Relaxed structures from a DFT study of these cases:
- MoO2Cl2 adsorbed on a full inhibitor layer of bis(dimethylamino)dimethylsilane (bound by SiMe2(NMe2)2 → SiC6H17N2* + ½ H2; 1.9 per nm²) on bare Ru(0001)
- the reaction MoO2Cl2 → MoOCl2* + O* at a full inhibitor layer of bis(dimethylamino)dimethylsilane (bound by SiMe2(NMe2)2 → SiC6H17N2* + ½ H2; 1.9 per nm²) on bare Ru(0001)
- the reaction MoO2Cl2 → MoO2Cl2* (between the inhibitors) at a full inhibitor layer of bis(dimethylamino)dimethylsilane (bound by SiMe2(NMe2)2 → SiC6H17N2* + ½ H2; 1.9 per nm²) on bare Ru(0001)
- the reaction MoO2Cl2 → MoO2Cl* + Cl* at a full inhibitor layer of bis(dimethylamino)dimethylsilane (bound by SiMe2(NMe2)2 → SiC6H17N2* + ½ H2; 1.9 per nm²) on bare Ru(0001)
- the reaction [C6H17N2Si]* + MoO2Cl2 → Cl* + [C6H17N2Si]MoO2Cl* at a full inhibitor layer of bis(dimethylamino)dimethylsilane (bound by SiMe2(NMe2)2 → SiC6H17N2* + ½ H2; 1.9 per nm²) on bare Ru(0001)
- MoO2Cl2 adsorbed on a full inhibitor layer of bis(dimethylamino)dimethylsilane (bound by SiMe2(NMe2)2 → SiC6H17N2* + ½ H2; 1.9 per nm²), less one molecule per cell, on bare Ru(0001)
- the reaction MoO2Cl2 → MoO2Cl* + Cl* at a full inhibitor layer of bis(dimethylamino)dimethylsilane (bound by SiMe2(NMe2)2 → SiC6H17N2* + ½ H2; 1.9 per nm²), less one molecule per cell, on bare Ru(0001)

They can include metastable forms and reference structures, such as a clean host or a free molecule. Learned potentials proposed many of the starting structures, and made any amorphous part.

A slab (C18Cl2H51MoN6O2Ru100Si3), relaxed in r2SCAN+rVV10 with the first 50 atoms held:
183
Lattice="13.485 0 0 -6.7425 11.6784 0 0 0 27.5" pbc="T T F"
Ru 0 1.557 6
Ru 2.697 1.557 6
Ru 5.394 1.557 6
Ru 8.091 1.557 6
Ru 10.788 1.557 6
Ru -1.349 3.893 6
Ru 1.348 3.893 6
Ru 4.045 3.893 6
Ru 6.742 3.893 6
Ru 9.439 3.893 6
Ru -2.697 6.229 6
Ru 0 6.229 6
Ru 2.697 6.229 6
Ru 5.394 6.229 6
Ru 8.091 6.229 6
Ru -4.046 8.564 6
Ru -1.349 8.564 6
Ru 1.348 8.564 6
Ru 4.045 8.564 6
Ru 6.742 8.564 6
Ru -5.394 10.9 6
Ru -2.697 10.9 6
Ru 0 10.9 6
Ru 2.697 10.9 6
Ru 5.394 10.9 6
Ru 1.348 0.779 8.126
Ru 4.045 0.779 8.126
Ru 6.742 0.779 8.126
Ru 9.439 0.779 8.126
Ru 12.136 0.779 8.126
Ru 0 3.114 8.126
Ru 2.697 3.114 8.126
Ru 5.394 3.114 8.126
Ru 8.091 3.114 8.126
Ru 10.788 3.114 8.126
Ru -1.349 5.45 8.126
Ru 1.348 5.45 8.126
Ru 4.045 5.45 8.126
Ru 6.742 5.45 8.126
Ru 9.439 5.45 8.126
Ru -2.697 7.786 8.126
Ru 0 7.786 8.126
Ru 2.697 7.786 8.126
Ru 5.394 7.786 8.126
Ru 8.091 7.786 8.126
Ru -4.046 10.121 8.126
Ru -1.349 10.121 8.126
Ru 1.348 10.121 8.126
Ru 4.045 10.121 8.126
Ru 6.742 10.121 8.126
Ru -1.344 3.889 10.247
Ru 1.334 3.889 10.248
Ru 4.058 3.891 10.247
Ru 2.704 6.222 10.238
Ru 5.408 6.216 10.247
Ru -4.04 8.578 10.229
Ru -1.336 8.574 10.239
Ru 4.041 8.567 10.232
Ru -5.389 10.893 10.245
Ru -2.691 10.889 10.235
Ru -0.004 1.559 10.258
Ru 2.689 1.55 10.262
Ru 5.403 1.566 10.251
Ru 8.082 1.566 10.252
Ru 10.796 1.562 10.252
Ru 6.735 3.899 10.314
Ru 9.451 3.885 10.264
Ru -2.689 6.222 10.252
Ru 0.001 6.232 10.264
Ru 8.077 6.212 10.272
Ru 1.341 8.57 10.26
Ru 6.75 8.572 10.268
Ru 0.004 10.891 10.26
Ru 2.694 10.891 10.251
Ru 5.399 10.903 10.254
Ru 4.05 0.764 12.262
Ru 6.74 0.794 12.272
Ru 9.458 0.764 12.266
Ru 12.099 0.795 12.291
Ru -0.042 3.118 12.317
Ru 2.673 3.106 12.258
Ru 8.119 3.111 12.324
Ru -1.328 5.445 12.293
Ru 1.361 5.467 12.293
Ru 3.979 5.466 12.292
Ru 9.448 5.464 12.293
Ru -2.693 7.801 12.281
Ru 0.006 7.782 12.295
Ru 2.688 7.779 12.26
Ru 5.374 7.785 12.274
Ru 8.12 7.779 12.291
Ru -1.343 10.143 12.349
Ru 4.042 10.128 12.265
Ru 1.334 0.854 12.358
Ru 5.349 3.097 12.393
Ru 10.767 3.096 12.364
Ru 6.692 5.471 12.405
Ru -4.029 10.132 12.359
Ru 1.38 10.137 12.39
Ru 6.663 10.086 12.354
C 9.9 3.289 14.321
C 3.256 5.566 14.302
Cl -3.872 7.09 14.272
H 5.081 7.542 14.33
O 1.39 0.85 14.447
H 0.425 7.456 14.428
O 6.627 10.009 14.416
Mo -5.223 10.749 14.417
H 9.006 2.659 14.508
H 2.882 2.808 14.548
H 9.581 4.328 14.501
H -1.625 5.286 14.486
C -1.36 10.467 14.465
H 9.559 0.308 14.56
H 2.371 4.971 14.579
H 3.651 9.733 14.636
H 7.807 0.619 14.695
H 3.87 1.35 14.682
N 4.997 3.142 14.669
H 3.098 6.569 14.716
N 1.596 10.258 14.655
H -1.52 11.525 14.689
H 12.338 0.775 14.834
H 0.137 5.284 14.789
N 6.215 5.783 14.822
H 6.787 7.82 14.822
H -2.257 9.953 14.823
H 2.533 8.391 14.933
C 3.78 2.386 15.022
H 7.061 2.896 15.019
C 5.903 7.216 15.005
C 1.875 11.651 15.031
Si 4.725 4.849 15.139
C 2.718 9.444 15.144
H 6.089 1.437 15.176
C -0.83 4.974 15.196
C -0.01 7.893 15.349
C 6.116 2.505 15.384
N -0.858 3.546 15.415
H -1.059 7.592 15.395
Si 0.017 9.738 15.399
H 7.82 4.568 15.51
H 4.713 11.152 15.652
C 11.983 0.418 15.808
Si 11.004 2.994 15.813
C 7.286 5.465 15.801
H 7.998 6.284 15.829
H 1.164 3.538 15.944
H 5.548 7.441 16.023
H 8.743 0.08 16.116
H 3.609 2.368 16.108
H -1.008 5.549 16.118
H 0.518 7.412 16.176
H 2.87 9.582 16.224
C 0.208 3.188 16.346
H 12.873 0.188 16.413
N 11.142 1.405 16.441
Cl -4.236 10.017 16.404
H 0.28 2.11 16.462
H 6.043 2.641 16.471
H 5.261 0.007 16.849
H 6.887 5.339 16.813
H 10.214 5.099 16.855
C 4.404 4.867 16.998
N -0.014 10.204 17.066
C 10.293 4.062 17.19
H 3.379 4.535 17.181
H 0.076 3.652 17.338
H 4.472 5.89 17.377
H 9.284 3.742 17.465
H 5.065 4.25 17.61
C -0.758 11.333 17.582
H 10.271 0.007 17.742
H 1.312 8.703 17.719
C 10.74 1 17.769
H 6.643 0.494 17.863
H 10.906 4.045 18.095
C 0.804 9.593 18.093
H 10.022 1.696 18.201
H 11.601 0.927 18.451
H 1.574 10.283 18.473
H -1.319 11.042 18.479
H 0.189 9.29 18.951

A slab (C18Cl2H51MoN6O2Ru100Si3), relaxed in r2SCAN+rVV10 with the first 50 atoms held:
183
Lattice="13.485 0 0 -6.7425 11.6784 0 0 0 27.5" pbc="T T F"
Ru 0 1.557 6
Ru 2.697 1.557 6
Ru 5.394 1.557 6
Ru 8.091 1.557 6
Ru 10.788 1.557 6
Ru -1.349 3.893 6
Ru 1.348 3.893 6
Ru 4.045 3.893 6
Ru 6.742 3.893 6
Ru 9.439 3.893 6
Ru -2.697 6.229 6
Ru 0 6.229 6
Ru 2.697 6.229 6
Ru 5.394 6.229 6
Ru 8.091 6.229 6
Ru -4.046 8.564 6
Ru -1.349 8.564 6
Ru 1.348 8.564 6
Ru 4.045 8.564 6
Ru 6.742 8.564 6
Ru -5.394 10.9 6
Ru -2.697 10.9 6
Ru 0 10.9 6
Ru 2.697 10.9 6
Ru 5.394 10.9 6
Ru 1.348 0.779 8.126
Ru 4.045 0.779 8.126
Ru 6.742 0.779 8.126
Ru 9.439 0.779 8.126
Ru 12.136 0.779 8.126
Ru 0 3.114 8.126
Ru 2.697 3.114 8.126
Ru 5.394 3.114 8.126
Ru 8.091 3.114 8.126
Ru 10.788 3.114 8.126
Ru -1.349 5.45 8.126
Ru 1.348 5.45 8.126
Ru 4.045 5.45 8.126
Ru 6.742 5.45 8.126
Ru 9.439 5.45 8.126
Ru -2.697 7.786 8.126
Ru 0 7.786 8.126
Ru 2.697 7.786 8.126
Ru 5.394 7.786 8.126
Ru 8.091 7.786 8.126
Ru -4.046 10.121 8.126
Ru -1.349 10.121 8.126
Ru 1.348 10.121 8.126
Ru 4.045 10.121 8.126
Ru 6.742 10.121 8.126
Ru 8.084 1.559 10.232
Ru 10.803 1.559 10.248
Ru 9.445 3.885 10.239
Ru -2.686 6.223 10.245
Ru 5.403 6.225 10.248
Ru -4.04 8.575 10.227
Ru -1.342 8.572 10.25
Ru 1.338 8.554 10.222
Ru 6.75 8.573 10.244
Ru -5.405 10.907 10.219
Ru 2.695 10.902 10.238
Ru 2.692 1.548 10.259
Ru -0.013 1.568 10.279
Ru 5.388 1.557 10.252
Ru -1.347 3.881 10.258
Ru 1.342 3.89 10.254
Ru 4.053 3.892 10.253
Ru 6.732 3.909 10.275
Ru -0.004 6.237 10.253
Ru 2.705 6.228 10.26
Ru 8.083 6.223 10.257
Ru 4.042 8.562 10.262
Ru -2.71 10.905 10.256
Ru -0.004 10.91 10.254
Ru 5.392 10.903 10.251
Ru 1.363 0.773 12.291
Ru 4.014 0.795 12.335
Ru 6.769 0.773 12.273
Ru 9.403 0.768 12.253
Ru 2.692 3.086 12.274
Ru 8.103 3.13 12.261
Ru 10.734 3.127 12.332
Ru 4.015 5.449 12.321
Ru -1.31 5.469 12.287
Ru 1.345 5.456 12.27
Ru 9.444 5.496 12.311
Ru 2.669 7.801 12.308
Ru 5.407 7.81 12.284
Ru 8.168 7.787 12.32
Ru -1.348 10.128 12.332
Ru 1.344 10.127 12.301
Ru 4.058 10.109 12.268
Ru 6.744 10.093 12.284
Ru 12.115 0.733 12.37
Ru 0.002 3.127 12.392
Ru 5.397 3.099 12.359
Ru 6.729 5.485 12.391
Ru -2.718 7.747 12.351
Ru 0.023 7.793 12.376
Ru -4.108 10.159 12.423
O -3.995 6.956 13.691
C 1.196 8.58 14.039
H 1.396 9.723 14.134
H 2.245 8.142 14.206
H 7.715 3.252 14.439
C 3.687 5.349 14.433
H 5.219 7.459 14.382
O -1.561 10.07 14.408
C 10.397 3.063 14.46
N 11.957 0.548 14.618
H 7.068 1.595 14.616
N 5.619 3.112 14.586
H -1.292 5.019 14.592
Mo -3.301 10.291 14.577
H 3.979 10.511 14.596
H 9.821 0.363 14.665
H 9.521 2.474 14.744
N -0.169 3.201 14.666
H 2.889 4.64 14.669
N 6.582 5.835 14.734
H 6.955 7.916 14.662
H 4.827 1.187 14.784
H 6.265 10.408 14.77
H 0.545 0.16 14.913
H 1.445 1.845 14.888
C 6.956 2.635 14.938
H 10.255 4.067 14.874
H 0.457 5.216 14.876
H 3.359 6.303 14.853
C 6.15 7.235 14.943
H 3.647 2.472 15.011
C 3.976 11.529 15.025
C -0.414 4.593 15.1
H -1.59 7.385 15.141
H 0.577 11.235 15.057
C 4.673 2.179 15.215
Si 11.865 2.26 15.162
Si 5.235 4.761 15.18
C 6.321 11.427 15.183
H 1.807 3.519 15.289
H 8.572 6.302 15.279
C 1.05 2.741 15.358
H 8.114 4.638 15.641
C 7.767 5.663 15.626
Si 0.594 8.349 15.843
H 7.14 2.678 16.023
H 5.916 7.429 16
Cl -4.409 8.805 15.981
C -1.091 7.593 16.091
H 3.344 8.656 16.065
C 0.511 11.206 16.147
H 3.918 11.423 16.118
H -0.599 4.638 16.18
Cl 2.838 0.172 16.26
H 4.833 2.115 16.297
H 6.254 11.355 16.276
H 0.873 2.546 16.422
H -0.49 11.575 16.421
H 7.99 0.239 16.555
H 7.501 5.96 16.647
N 1.783 7.354 16.632
H -1.716 8.313 16.622
H -1.095 6.679 16.683
N 0.766 9.881 16.651
H 3.859 7.16 16.852
C 3.093 7.94 16.851
C 11.827 2.19 17.043
C 5.202 4.626 17.057
H 2.197 5.396 17.292
H 10.867 1.766 17.35
H 4.286 4.128 17.381
H -0.871 1.591 17.504
H -1.612 3.191 17.48
H 6.045 4.067 17.469
H 5.215 5.614 17.525
H 0.522 5.92 17.51
C 1.556 6.254 17.541
H 3.153 8.469 17.815
C 0.612 9.843 18.096
H -0.403 10.13 18.41
H 0.815 8.843 18.483
H 1.78 6.536 18.582
H 1.315 10.538 18.575

A slab (C18Cl2H51MoN6O2Ru100Si3), relaxed in r2SCAN+rVV10 with the first 50 atoms held:
183
Lattice="13.485 0 0 -6.7425 11.6784 0 0 0 27.5" pbc="T T F"
Ru 0 1.557 6
Ru 2.697 1.557 6
Ru 5.394 1.557 6
Ru 8.091 1.557 6
Ru 10.788 1.557 6
Ru -1.349 3.893 6
Ru 1.348 3.893 6
Ru 4.045 3.893 6
Ru 6.742 3.893 6
Ru 9.439 3.893 6
Ru -2.697 6.229 6
Ru 0 6.229 6
Ru 2.697 6.229 6
Ru 5.394 6.229 6
Ru 8.091 6.229 6
Ru -4.046 8.564 6
Ru -1.349 8.564 6
Ru 1.348 8.564 6
Ru 4.045 8.564 6
Ru 6.742 8.564 6
Ru -5.394 10.9 6
Ru -2.697 10.9 6
Ru 0 10.9 6
Ru 2.697 10.9 6
Ru 5.394 10.9 6
Ru 1.348 0.779 8.126
Ru 4.045 0.779 8.126
Ru 6.742 0.779 8.126
Ru 9.439 0.779 8.126
Ru 12.136 0.779 8.126
Ru 0 3.114 8.126
Ru 2.697 3.114 8.126
Ru 5.394 3.114 8.126
Ru 8.091 3.114 8.126
Ru 10.788 3.114 8.126
Ru -1.349 5.45 8.126
Ru 1.348 5.45 8.126
Ru 4.045 5.45 8.126
Ru 6.742 5.45 8.126
Ru 9.439 5.45 8.126
Ru -2.697 7.786 8.126
Ru 0 7.786 8.126
Ru 2.697 7.786 8.126
Ru 5.394 7.786 8.126
Ru 8.091 7.786 8.126
Ru -4.046 10.121 8.126
Ru -1.349 10.121 8.126
Ru 1.348 10.121 8.126
Ru 4.045 10.121 8.126
Ru 6.742 10.121 8.126
Ru 8.082 1.558 10.231
Ru 10.804 1.559 10.249
Ru 9.445 3.887 10.236
Ru -2.687 6.223 10.246
Ru 5.404 6.225 10.246
Ru -4.04 8.573 10.225
Ru -1.342 8.572 10.248
Ru 1.338 8.553 10.221
Ru 6.749 8.572 10.242
Ru -5.405 10.906 10.22
Ru 2.694 10.902 10.242
Ru 5.392 10.901 10.25
Ru 2.691 1.548 10.264
Ru -0.013 1.567 10.279
Ru 5.387 1.557 10.252
Ru -1.345 3.881 10.255
Ru 1.341 3.889 10.257
Ru 4.054 3.893 10.254
Ru 6.731 3.909 10.276
Ru -0.003 6.238 10.256
Ru 2.704 6.228 10.26
Ru 8.084 6.222 10.255
Ru 4.039 8.562 10.262
Ru -2.709 10.905 10.256
Ru -0.004 10.91 10.254
Ru 1.362 0.774 12.293
Ru 4.013 0.794 12.338
Ru 6.768 0.77 12.273
Ru 9.406 0.765 12.253
Ru 2.692 3.087 12.278
Ru 8.102 3.136 12.26
Ru 10.731 3.117 12.32
Ru 4.017 5.445 12.313
Ru -1.312 5.46 12.292
Ru 1.344 5.458 12.271
Ru 9.446 5.496 12.312
Ru -2.717 7.746 12.346
Ru 2.666 7.799 12.31
Ru 5.405 7.807 12.286
Ru 8.168 7.784 12.319
Ru -1.346 10.128 12.332
Ru 1.344 10.126 12.303
Ru 4.054 10.113 12.271
Ru 6.749 10.09 12.28
Ru 12.116 0.727 12.367
Ru -0.003 3.122 12.398
Ru 5.398 3.095 12.359
Ru 6.723 5.484 12.391
Ru 0.02 7.796 12.372
Ru -4.107 10.155 12.412
O -3.991 6.954 13.69
C 1.189 8.575 14.04
H 1.392 9.717 14.139
H 2.236 8.131 14.207
C 10.322 2.927 14.426
H 7.727 3.28 14.429
C 3.649 5.25 14.408
H 5.139 7.426 14.359
O -1.564 10.079 14.409
H -1.502 4.959 14.481
N 12.012 0.52 14.613
H 7.11 1.613 14.617
N 5.634 3.104 14.59
H 2.948 4.425 14.577
H 6.87 7.934 14.625
Mo -3.304 10.308 14.568
H 4.176 10.392 14.617
H 9.5 2.24 14.657
N -0.249 3.235 14.689
N 6.546 5.846 14.718
H 6.48 10.476 14.739
H 9.903 0.163 14.766
H 0.63 0.319 14.798
H 4.878 1.167 14.805
H 0.22 5.294 14.849
C 6.981 2.653 14.935
H 10.066 3.892 14.875
H 3.188 6.132 14.861
C 6.083 7.237 14.916
H 1.491 2.058 14.999
H 3.676 2.432 15.034
C -0.618 4.622 15.051
H 0.625 11.231 15.083
C 4.111 11.399 15.069
C 6.463 11.505 15.128
C 4.708 2.158 15.231
Si 11.825 2.22 15.155
Si 5.22 4.748 15.17
H -1.609 7.326 15.166
H 8.511 6.384 15.277
C 0.97 2.894 15.456
H 1.631 3.758 15.463
H 8.13 4.692 15.578
C 7.736 5.7 15.604
Si 0.578 8.335 15.837
H 7.174 2.704 16.018
H 5.849 7.437 15.972
Cl -4.45 8.83 15.956
H -0.879 4.703 16.113
C -1.121 7.615 16.1
H 3.327 8.599 16.069
C 0.536 11.187 16.171
H 4.124 11.271 16.16
H 6.465 11.448 16.224
Cl 2.833 0.189 16.254
H 4.876 2.105 16.312
H -0.47 11.553 16.43
H 0.744 2.647 16.5
H 8.008 0.213 16.603
H 7.461 5.944 16.636
N 1.752 7.303 16.605
H -1.747 8.386 16.553
N 0.78 9.854 16.663
H -1.139 6.763 16.78
H 3.822 7.085 16.839
C 3.065 7.874 16.843
C 11.751 2.153 17.035
C 5.193 4.636 17.05
H 10.785 1.729 17.323
H 2.212 5.385 17.327
H 4.257 4.183 17.385
H 0.499 5.807 17.389
H 12.529 1.552 17.511
H -1.693 3.153 17.474
H 6.013 4.039 17.459
H 5.257 5.623 17.513
C 1.503 6.204 17.51
H 3.125 8.389 17.815
C 0.594 9.797 18.104
H -0.43 10.071 18.4
H 0.795 8.792 18.481
H 1.621 6.503 18.565
H 1.281 10.489 18.608

A slab (C18H51N6Ru100Si3), relaxed in r2SCAN+rVV10 with the first 50 atoms held:
178
Lattice="13.485 0 0 -6.7425 11.6784 0 0 0 25" pbc="T T F"
Ru 0 1.557 6
Ru 2.697 1.557 6
Ru 5.394 1.557 6
Ru 8.091 1.557 6
Ru 10.788 1.557 6
Ru -1.349 3.893 6
Ru 1.348 3.893 6
Ru 4.045 3.893 6
Ru 6.742 3.893 6
Ru 9.439 3.893 6
Ru -2.697 6.229 6
Ru 0 6.229 6
Ru 2.697 6.229 6
Ru 5.394 6.229 6
Ru 8.091 6.229 6
Ru -4.046 8.564 6
Ru -1.349 8.564 6
Ru 1.348 8.564 6
Ru 4.045 8.564 6
Ru 6.742 8.564 6
Ru -5.394 10.9 6
Ru -2.697 10.9 6
Ru 0 10.9 6
Ru 2.697 10.9 6
Ru 5.394 10.9 6
Ru 1.348 0.779 8.126
Ru 4.045 0.779 8.126
Ru 6.742 0.779 8.126
Ru 9.439 0.779 8.126
Ru 12.136 0.779 8.126
Ru 0 3.114 8.126
Ru 2.697 3.114 8.126
Ru 5.394 3.114 8.126
Ru 8.091 3.114 8.126
Ru 10.788 3.114 8.126
Ru -1.349 5.45 8.126
Ru 1.348 5.45 8.126
Ru 4.045 5.45 8.126
Ru 6.742 5.45 8.126
Ru 9.439 5.45 8.126
Ru -2.697 7.786 8.126
Ru 0 7.786 8.126
Ru 2.697 7.786 8.126
Ru 5.394 7.786 8.126
Ru 8.091 7.786 8.126
Ru -4.046 10.121 8.126
Ru -1.349 10.121 8.126
Ru 1.348 10.121 8.126
Ru 4.045 10.121 8.126
Ru 6.742 10.121 8.126
Ru -0.012 1.551 10.243
Ru 2.701 1.552 10.248
Ru 5.395 1.561 10.249
Ru 8.089 1.561 10.249
Ru -1.363 3.873 10.249
Ru 1.35 3.89 10.247
Ru 4.055 3.896 10.249
Ru -2.696 6.237 10.238
Ru 2.704 6.226 10.241
Ru 8.087 6.227 10.248
Ru -4.038 8.568 10.244
Ru 6.742 8.564 10.25
Ru -5.399 10.901 10.243
Ru 10.795 1.549 10.26
Ru 6.736 3.9 10.268
Ru 9.432 3.882 10.251
Ru -0.003 6.237 10.262
Ru 5.399 6.22 10.252
Ru -1.34 8.574 10.273
Ru 1.341 8.565 10.258
Ru 4.048 8.567 10.25
Ru -2.683 10.904 10.263
Ru -0.013 10.892 10.273
Ru 2.695 10.902 10.254
Ru 5.393 10.908 10.25
Ru 1.373 0.777 12.285
Ru 4.038 0.779 12.28
Ru 6.753 0.761 12.29
Ru 9.412 0.768 12.302
Ru 0.037 3.136 12.273
Ru 2.671 3.099 12.271
Ru 8.108 3.097 12.278
Ru -1.339 5.414 12.265
Ru 1.342 5.427 12.271
Ru 9.447 5.443 12.268
Ru -2.705 7.74 12.318
Ru 2.714 7.81 12.277
Ru 5.387 7.823 12.275
Ru 8.089 7.821 12.267
Ru -4.079 10.134 12.285
Ru 1.376 10.146 12.296
Ru 4.031 10.101 12.286
Ru 6.754 10.095 12.282
Ru 12.162 0.749 12.403
Ru 5.393 3.104 12.371
Ru 10.788 3.11 12.368
Ru 4.009 5.475 12.352
Ru 6.771 5.485 12.388
Ru 0.039 7.774 12.38
Ru -1.374 10.141 12.423
C -2.781 7.255 14.408
C 11.2 3.366 14.473
C 3.811 5.571 14.501
H 0.994 0.522 14.604
H 8.975 0.81 14.619
N 5.364 3.089 14.642
H -1.271 3.786 14.584
H -3.819 9.637 14.569
N 12.368 0.674 14.701
H 6.513 1.34 14.691
H 4.113 1.406 14.683
N 6.764 5.687 14.69
H 1.215 5.89 14.674
H -2.653 6.194 14.656
H 5.657 7.517 14.698
N 0.149 7.711 14.671
H 7.413 7.701 14.735
H 7.452 2.803 14.787
H 3.25 2.928 14.841
H 2.936 5.01 14.844
H -3.74 7.565 14.835
H 1.252 9.523 14.758
H 6.294 10.353 14.824
H 0.39 2.172 14.87
H 10.521 4.094 14.934
H 8.38 4.319 14.857
H 3.696 6.594 14.871
H 2.216 8.06 14.852
N -1.727 9.959 14.851
H 4.536 10.536 14.865
H -3.358 11.3 14.93
H -0.518 5.714 14.965
C 0.226 1.122 15.124
C 6.53 2.342 15.128
C 4.158 2.399 15.142
C 6.581 7.095 15.113
Si 5.295 4.794 15.185
H 8.78 5.989 15.169
C 0.351 6.336 15.177
Si -1.475 8.231 15.201
C 1.275 8.516 15.178
C -3.142 10.26 15.171
H 0.075 11.012 15.234
C 5.474 10.976 15.211
C 8.019 5.231 15.324
Si 11.138 1.807 15.434
C 9.508 0.91 15.577
C -0.891 10.835 15.7
H 5.352 0.113 15.818
H 2.865 11.58 15.984
H 0.36 0.983 16.207
H 4.183 2.293 16.237
H 6.534 2.258 16.226
H 6.555 7.181 16.21
H -3.369 10.09 16.235
H 8.866 1.483 16.253
H 0.541 6.34 16.259
H 1.271 8.565 16.277
H 5.514 10.957 16.312
H 7.898 5.082 16.405
H -0.761 3.835 16.634
H -0.744 10.419 16.705
N 11.591 2.127 17.086
C 5.308 4.737 17.073
C -1.502 8 17.079
H -1.654 6.939 17.294
H 4.355 4.341 17.429
C -0.985 3.181 17.477
H 6.103 4.132 17.516
H 5.396 5.745 17.484
H -2.344 8.534 17.527
H -0.598 8.314 17.606
H 10.577 0.483 17.916
H -0.033 2.783 17.86
C 11.29 1.255 18.201
H -1.421 3.8 18.274
H 12.192 0.755 18.589
H 10.854 1.823 19.036

A slab (C18Cl2H51MoN6O2Ru100Si3), relaxed in r2SCAN+rVV10 with the first 50 atoms held:
183
Lattice="13.485 0 0 -6.7425 11.6784 0 0 0 27.5" pbc="T T F"
Ru 0 1.557 6
Ru 2.697 1.557 6
Ru 5.394 1.557 6
Ru 8.091 1.557 6
Ru 10.788 1.557 6
Ru -1.349 3.893 6
Ru 1.348 3.893 6
Ru 4.045 3.893 6
Ru 6.742 3.893 6
Ru 9.439 3.893 6
Ru -2.697 6.229 6
Ru 0 6.229 6
Ru 2.697 6.229 6
Ru 5.394 6.229 6
Ru 8.091 6.229 6
Ru -4.046 8.564 6
Ru -1.349 8.564 6
Ru 1.348 8.564 6
Ru 4.045 8.564 6
Ru 6.742 8.564 6
Ru -5.394 10.9 6
Ru -2.697 10.9 6
Ru 0 10.9 6
Ru 2.697 10.9 6
Ru 5.394 10.9 6
Ru 1.348 0.779 8.126
Ru 4.045 0.779 8.126
Ru 6.742 0.779 8.126
Ru 9.439 0.779 8.126
Ru 12.136 0.779 8.126
Ru 0 3.114 8.126
Ru 2.697 3.114 8.126
Ru 5.394 3.114 8.126
Ru 8.091 3.114 8.126
Ru 10.788 3.114 8.126
Ru -1.349 5.45 8.126
Ru 1.348 5.45 8.126
Ru 4.045 5.45 8.126
Ru 6.742 5.45 8.126
Ru 9.439 5.45 8.126
Ru -2.697 7.786 8.126
Ru 0 7.786 8.126
Ru 2.697 7.786 8.126
Ru 5.394 7.786 8.126
Ru 8.091 7.786 8.126
Ru -4.046 10.121 8.126
Ru -1.349 10.121 8.126
Ru 1.348 10.121 8.126
Ru 4.045 10.121 8.126
Ru 6.742 10.121 8.126
Ru -0.018 1.546 10.247
Ru 2.706 1.548 10.25
Ru 8.092 1.557 10.246
Ru 1.349 3.888 10.228
Ru -2.695 6.236 10.247
Ru 5.403 6.217 10.249
Ru 8.091 6.227 10.244
Ru -4.035 8.568 10.244
Ru 4.045 8.563 10.249
Ru 6.742 8.566 10.242
Ru -5.396 10.899 10.243
Ru 5.392 10.905 10.243
Ru 10.79 1.548 10.255
Ru 5.394 1.562 10.252
Ru -1.366 3.876 10.252
Ru 4.058 3.893 10.269
Ru 6.733 3.9 10.268
Ru 9.433 3.882 10.254
Ru -0.004 6.246 10.272
Ru 2.701 6.226 10.253
Ru -1.339 8.576 10.279
Ru 1.344 8.565 10.259
Ru -2.681 10.908 10.262
Ru -0.011 10.893 10.276
Ru 2.693 10.907 10.254
Ru 1.366 0.742 12.273
Ru 4.048 0.789 12.284
Ru 6.755 0.764 12.29
Ru 9.409 0.775 12.295
Ru 0.017 3.117 12.262
Ru 2.679 3.105 12.286
Ru 8.114 3.099 12.277
Ru -1.367 5.436 12.267
Ru 1.35 5.43 12.277
Ru 9.444 5.441 12.266
Ru 4.043 5.495 12.345
Ru -2.696 7.741 12.33
Ru 2.712 7.803 12.278
Ru 5.392 7.819 12.267
Ru 8.096 7.82 12.259
Ru -4.069 10.126 12.284
Ru 4.035 10.101 12.279
Ru 6.752 10.088 12.264
Ru 1.379 10.154 12.297
Ru 12.127 0.731 12.381
Ru 5.403 3.117 12.371
Ru 10.797 3.101 12.371
Ru 6.795 5.49 12.387
Ru 0.045 7.805 12.391
Ru -1.383 10.157 12.423
Cl 1.247 3.678 14.297
H -5.96 11.562 14.345
C -2.677 7.29 14.431
H 7.587 2.839 14.541
C 11.228 3.391 14.474
C 3.952 5.691 14.494
H -3.864 9.659 14.477
N 5.495 3.167 14.633
H -1.375 4.026 14.604
H 5.795 7.617 14.585
H 1.213 9.811 14.614
N 12.272 0.497 14.727
H 6.619 1.396 14.677
H 4.084 1.589 14.714
N 6.861 5.766 14.685
H -2.461 6.244 14.689
H 7.556 7.769 14.671
N 0.2 7.938 14.692
H 5.648 10.075 14.725
H 8.952 5.815 14.836
H 3.904 6.732 14.833
N -1.79 10.062 14.812
H 3.993 10.701 14.774
H 9.141 0.925 14.876
H 10.379 3.94 14.899
H 3.056 5.201 14.874
H 1.449 6.27 14.882
H -3.651 7.518 14.876
H 2.244 8.402 14.867
H -3.465 11.356 14.861
H 0.632 1.518 15.045
C 6.696 2.428 15.026
C 6.697 7.191 15.041
C 0.216 0.514 15.065
H -0.268 5.904 15.062
C 1.276 8.844 15.128
C -3.224 10.317 15.091
Si 5.405 4.87 15.2
Si -1.451 8.365 15.222
C 5.008 10.854 15.154
C 4.337 2.495 15.274
H 3.457 3.128 15.255
H 8.254 4.273 15.3
C 8.113 5.344 15.345
C 0.511 6.627 15.299
H -0.006 11.088 15.345
Si 11.339 1.847 15.448
H 5.239 0.284 15.641
C -1.033 10.991 15.681
C 9.633 1.196 15.822
H 0.384 0.025 16.034
H 6.833 2.423 16.119
H 6.638 7.326 16.131
H -3.477 10.143 16.147
H 1.248 9.01 16.216
H 5.024 10.751 16.248
H 9.039 1.988 16.283
H 4.555 2.237 16.314
H 8.12 5.66 16.397
H 0.62 6.708 16.389
H 9.604 0.327 16.478
H -0.54 4.129 16.639
H -1.051 10.667 16.729
O 2.244 1.468 17.014
N 12.127 2.228 17.14
H -2.261 4.178 17.079
C 5.434 4.808 17.078
C -1.491 8.187 17.099
C -1.294 3.715 17.307
H -1.602 7.129 17.351
H 6.258 4.226 17.498
H 4.503 4.381 17.456
H 5.508 5.819 17.488
H -2.358 8.703 17.52
H -0.607 8.556 17.624
Mo 0.746 1.574 17.842
H 11.126 0.651 18.174
H 10.29 2.224 18.241
C 11.264 1.726 18.253
H -1.018 3.945 18.335
Cl 6.843 11.085 18.471
H 11.746 1.942 19.209
O 0.78 2.606 19.194
